Relaxed crystal structures

ZrV17B36 (P6/mmm), relaxed in r2SCAN:
{"group": "P6/mmm", "cell": {"a": 8.991, "c": 6.101}, "sites": [["Zr", "1a", 0, 0, 0], ["V", "6j", 0.3346, 0, 0], ["V", "2c", "1/3", "2/3", 0], ["V", "1b", 0, 0, 0.5], ["V", "6k", 0.3368, 0, 0.5], ["V", "2d", "1/3", "2/3", 0.5], ["B", "12o", 0.1131, 0.2262, 0.2589], ["B", "12o", 0.2229, 0.4458, 0.2509], ["B", "12o", 0.4444, 0.8888, 0.2496]]}

ZrV17B36 (P6/mmm), relaxed in r2SCAN:
{"group": "P6/mmm", "cell": {"a": 5.189, "c": 18.311}, "sites": [["Zr", "1a", 0, 0, 0], ["V", "2c", "1/3", "2/3", 0], ["V", "2e", 0, 0, 0.1714], ["V", "4h", "1/3", "2/3", 0.1722], ["V", "2e", 0, 0, 0.3356], ["V", "4h", "1/3", "2/3", 0.3355], ["V", "1b", 0, 0, 0.5], ["V", "2d", "1/3", "2/3", 0.5], ["B", "12n", 0.3365, 0, 0.089], ["B", "12n", 0.3332, 0, 0.2535], ["B", "12n", 0.3334, 0, 0.4178]]}

ZrV17B36 (P6/mmm), relaxed in PBEsol:
{"group": "P6/mmm", "cell": {"a": 5.182, "c": 18.132}, "sites": [["Zr", "1a", 0, 0, 0], ["V", "2c", "1/3", "2/3", 0], ["V", "2e", 0, 0, 0.1712], ["V", "4h", "1/3", "2/3", 0.1719], ["V", "2e", 0, 0, 0.3355], ["V", "4h", "1/3", "2/3", 0.3355], ["V", "1b", 0, 0, 0.5], ["V", "2d", "1/3", "2/3", 0.5], ["B", "12n", 0.3364, 0, 0.0889], ["B", "12n", 0.3332, 0, 0.2534], ["B", "12n", 0.3334, 0, 0.4177]]}

LuV17B36 (P6/mmm), relaxed in r2SCAN:
{"group": "P6/mmm", "cell": {"a": 5.189, "c": 18.352}, "sites": [["Lu", "1a", 0, 0, 0], ["V", "2c", "1/3", "2/3", 0], ["V", "2e", 0, 0, 0.1724], ["V", "4h", "1/3", "2/3", 0.1732], ["V", "2e", 0, 0, 0.3359], ["V", "4h", "1/3", "2/3", 0.336], ["V", "1b", 0, 0, 0.5], ["V", "2d", "1/3", "2/3", 0.5], ["B", "12n", 0.3366, 0, 0.0897], ["B", "12n", 0.3332, 0, 0.254], ["B", "12n", 0.3335, 0, 0.4179]]}

ScV17B36 (P6/mmm), relaxed in r2SCAN:
{"group": "P6/mmm", "cell": {"a": 5.181, "c": 18.259}, "sites": [["Sc", "1a", 0, 0, 0], ["V", "2c", "1/3", "2/3", 0], ["V", "2e", 0, 0, 0.1705], ["V", "4h", "1/3", "2/3", 0.1712], ["V", "2e", 0, 0, 0.3349], ["V", "4h", "1/3", "2/3", 0.335], ["V", "1b", 0, 0, 0.5], ["V", "2d", "1/3", "2/3", 0.5], ["B", "12n", 0.3354, 0, 0.0873], ["B", "12n", 0.3333, 0, 0.2526], ["B", "12n", 0.3334, 0, 0.4174]]}

ErV17B36 (P6/mmm), relaxed in r2SCAN:
{"group": "P6/mmm", "cell": {"a": 5.191, "c": 18.42}, "sites": [["Er", "1a", 0, 0, 0], ["V", "2c", "1/3", "2/3", 0], ["V", "2e", 0, 0, 0.1735], ["V", "4h", "1/3", "2/3", 0.1746], ["V", "2e", 0, 0, 0.3365], ["V", "4h", "1/3", "2/3", 0.3366], ["V", "1b", 0, 0, 0.5], ["V", "2d", "1/3", "2/3", 0.5], ["B", "12n", 0.3371, 0, 0.0913], ["B", "12n", 0.3332, 0, 0.2549], ["B", "12n", 0.3335, 0, 0.4182]]}

TmV17B36 (P6/mmm), relaxed in r2SCAN:
{"group": "P6/mmm", "cell": {"a": 5.19, "c": 18.401}, "sites": [["Tm", "1a", 0, 0, 0], ["V", "2c", "1/3", "2/3", 0], ["V", "2e", 0, 0, 0.1731], ["V", "4h", "1/3", "2/3", 0.1742], ["V", "2e", 0, 0, 0.3364], ["V", "4h", "1/3", "2/3", 0.3364], ["V", "1b", 0, 0, 0.5], ["V", "2d", "1/3", "2/3", 0.5], ["B", "12n", 0.3369, 0, 0.0908], ["B", "12n", 0.3332, 0, 0.2547], ["B", "12n", 0.3335, 0, 0.4181]]}

CaV17B36 (P6/mmm), relaxed in r2SCAN:
{"group": "P6/mmm", "cell": {"a": 5.186, "c": 18.399}, "sites": [["Ca", "1a", 0, 0, 0], ["V", "2c", "1/3", "2/3", 0], ["V", "2e", 0, 0, 0.173], ["V", "4h", "1/3", "2/3", 0.1741], ["V", "2e", 0, 0, 0.3362], ["V", "4h", "1/3", "2/3", 0.3364], ["V", "1b", 0, 0, 0.5], ["V", "2d", "1/3", "2/3", 0.5], ["B", "12n", 0.3366, 0, 0.0906], ["B", "12n", 0.3333, 0, 0.2545], ["B", "12n", 0.3335, 0, 0.4181]]}

YV17B36 (P6/mmm), no spin, relaxed in r2SCAN:
{"group": "P6/mmm", "cell": {"a": 5.193, "c": 18.465}, "sites": [["Y", "1a", 0, 0, 0], ["V", "2c", "1/3", "2/3", 0], ["V", "2e", 0, 0, 0.1743], ["V", "4h", "1/3", "2/3", 0.1756], ["V", "2e", 0, 0, 0.3369], ["V", "4h", "1/3", "2/3", 0.337], ["V", "1b", 0, 0, 0.5], ["V", "2d", "1/3", "2/3", 0.5], ["B", "12n", 0.3374, 0, 0.0923], ["B", "12n", 0.3332, 0, 0.2556], ["B", "12n", 0.3335, 0, 0.4184]]}

TmV17B36 (P6/mmm), relaxed in r2SCAN:
{"group": "P6/mmm", "cell": {"a": 8.996, "c": 6.123}, "sites": [["Tm", "1a", 0, 0, 0], ["V", "6j", 0.3355, 0, 0], ["V", "2c", "1/3", "2/3", 0], ["V", "1b", 0, 0, 0.5], ["V", "6k", 0.3376, 0, 0.5], ["V", "2d", "1/3", "2/3", 0.5], ["B", "12o", 0.1134, 0.2268, 0.2609], ["B", "12o", 0.223, 0.446, 0.2511], ["B", "12o", 0.4444, 0.8888, 0.2496]]}

TmV17B36 (P6/mmm), relaxed in PBEsol:
{"group": "P6/mmm", "cell": {"a": 5.183, "c": 18.208}, "sites": [["Tm", "1a", 0, 0, 0], ["V", "2c", "1/3", "2/3", 0], ["V", "2e", 0, 0, 0.1727], ["V", "4h", "1/3", "2/3", 0.1737], ["V", "2e", 0, 0, 0.3361], ["V", "4h", "1/3", "2/3", 0.3362], ["V", "1b", 0, 0, 0.5], ["V", "2d", "1/3", "2/3", 0.5], ["B", "12n", 0.3368, 0, 0.0905], ["B", "12n", 0.3332, 0, 0.2544], ["B", "12n", 0.3335, 0, 0.418]]}

TmV17B36 (P6/mmm), relaxed in PBEsol:
{"group": "P6/mmm", "cell": {"a": 2.99, "c": 54.57}, "sites": [["Tm", "1a", 0, 0, 0], ["V", "2e", 0, 0, 0.0635], ["V", "2e", 0, 0, 0.1177], ["V", "2e", 0, 0, 0.1723], ["V", "2e", 0, 0, 0.2269], ["V", "2e", 0, 0, 0.2815], ["V", "2e", 0, 0, 0.3361], ["V", "2e", 0, 0, 0.3908], ["V", "2e", 0, 0, 0.4454], ["V", "1b", 0, 0, 0.5], ["B", "4h", "1/3", "2/3", 0.0355], ["B", "4h", "1/3", "2/3", 0.0903], ["B", "4h", "1/3", "2/3", 0.1449], ["B", "4h", "1/3", "2/3", 0.1995], ["B", "4h", "1/3", "2/3", 0.2542], ["B", "4h", "1/3", "2/3", 0.3088], ["B", "4h", "1/3", "2/3", 0.3634], ["B", "4h", "1/3", "2/3", 0.4181], ["B", "4h", "1/3", "2/3", 0.4727]]}

TmV17B36 (Pmmm), relaxed in r2SCAN:
{"group": "Pmmm", "cell": {"a": 2.996, "b": 5.185, "c": 27.68}, "sites": [["Tm", "1a", 0, 0, 0], ["V", "1f", 0.5, 0.5, 0], ["V", "2q", 0, 0, 0.1201], ["V", "2t", 0.5, 0.5, 0.1209], ["V", "2q", 0, 0, 0.2282], ["V", "2t", 0.5, 0.5, 0.2283], ["V", "2q", 0, 0, 0.3371], ["V", "2t", 0.5, 0.5, 0.337], ["V", "2q", 0, 0, 0.4457], ["V", "2t", 0.5, 0.5, 0.4458], ["B", "4u", 0, 0.3376, 0.0639], ["B", "4v", 0.5, 0.171, 0.0648], ["B", "4u", 0, 0.3332, 0.1736], ["B", "4v", 0.5, 0.1666, 0.1738], ["B", "4u", 0, 0.3332, 0.2825], ["B", "4v", 0.5, 0.1668, 0.2825], ["B", "4u", 0, 0.3333, 0.3914], ["B", "4v", 0.5, 0.1668, 0.3914], ["B", "2n", 0, 0.3333, 0.5], ["B", "2p", 0.5, 0.1668, 0.5]]}

TmV17B36 (Cmmm), relaxed in r2SCAN:
{"group": "Cmmm", "cell": {"a": 2.996, "b": 15.563, "c": 18.415}, "sites": [["Tm", "2a", 0, 0, 0], ["V", "4i", 0, 0.3291, 0], ["V", "4k", 0, 0, 0.1755], ["V", "8n", 0, 0.3315, 0.1734], ["V", "4k", 0, 0, 0.3366], ["V", "8n", 0, 0.3332, 0.3365], ["V", "2d", 0, 0, 0.5], ["V", "4j", 0, 0.3334, 0.5], ["B", "8n", 0, 0.1134, 0.0916], ["B", "8n", 0, 0.2226, 0.0874], ["B", "8n", 0, 0.4426, 0.0938], ["B", "8n", 0, 0.1114, 0.2544], ["B", "8n", 0, 0.2223, 0.2548], ["B", "8n", 0, 0.4442, 0.2552], ["B", "8n", 0, 0.1111, 0.4181], ["B", "8n", 0, 0.2222, 0.4182], ["B", "8n", 0, 0.4445, 0.4182]]}
